Relaxed crystal structures

KTl2CrF6 (Fm-3m), relaxed in r2SCAN+U:
{"group": "Fm-3m", "cell": {"a": 8.801}, "sites": [["K", "4a", 0, 0, 0], ["Tl", "8c", 0.25, 0.25, 0.25], ["Cr", "4b", 0.5, 0.5, 0.5], ["F", "24e", 0.2829, 0, 0]]}

Cr2F5 (C2/c), relaxed in r2SCAN+U:
{"group": "C2/c", "cell": {"a": 7.812, "b": 7.467, "c": 7.446, "beta": 124.43}, "sites": [["Cr", "4a", 0, 0, 0], ["Cr", "4b", 0, 0.5, 0], ["F", "4e", 0, 0.0623, 0.25], ["F", "8f", 0.2963, -0.0265, 0.1785], ["F", "8f", 0.0288, 0.2457, -0.0383]]}

KCr2F6 (I-4m2), relaxed in r2SCAN+U:
{"group": "I-4m2", "cell": {"a": 5.542, "c": 8.357}, "sites": [["K", "2a", 0, 0, 0], ["Cr", "2c", 0, 0.5, 0.25], ["Cr", "2d", 0, 0.5, 0.75], ["F", "4f", 0, 0.5, 0.0209], ["F", "8h", 0.246, 0.746, 0.25]]}

KCr2F6 (I-4m2), relaxed in r2SCAN+U:
{"group": "I-4m2", "cell": {"a": 5.709, "c": 7.807}, "sites": [["K", "2a", 0, 0, 0], ["Cr", "2c", 0, 0.5, 0.25], ["Cr", "2d", 0, 0.5, 0.75], ["F", "4f", 0, 0.5, 0.0015], ["F", "8h", 0.2397, 0.7397, 0.25]]}

K2Cr3F9 (Cm), relaxed in r2SCAN+U:
{"group": "Cm", "cell": {"a": 9.917, "b": 5.735, "c": 7.019, "beta": 91.18}, "sites": [["K", "2a", 0.988, 0, 0.502], ["K", "2a", 0.6598, 0, 0.8516], ["Cr", "2a", -0.0041, 0, 0.0147], ["Cr", "2a", 0.6569, 0, 0.3401], ["Cr", "2a", 0.322, 0, 0.6833], ["F", "2a", 0.8385, 0, 0.1707], ["F", "2a", 0.1561, 0, 0.8413], ["F", "2a", 0.4809, 0, 0.5289], ["F", "4b", 0.0794, 0.2473, 0.1722], ["F", "4b", 0.9155, 0.2344, 0.846], ["F", "4b", 0.7304, 0.236, 0.5208]]}

CrF2 (P21/c), relaxed in r2SCAN+U:
{"group": "P2_1/n", "cell": {"a": 4.732, "b": 4.68, "c": 3.57, "beta": 97.7}, "sites": [["Cr", "2a", 0, 0, 0], ["F", "4e", 0.2949, 0.3031, 0.0476]]}

CrF2 (P21/c), relaxed in r2SCAN+U:
{"group": "P2_1/c", "cell": {"a": 6.076, "b": 6.042, "c": 5.708, "beta": 121.82}, "sites": [["Cr", "4e", 0.2435, 0.1234, 0.2015], ["F", "4e", 0.9817, 0.9249, 0.2028], ["F", "4e", 0.447, 0.3235, 0.1112]]}
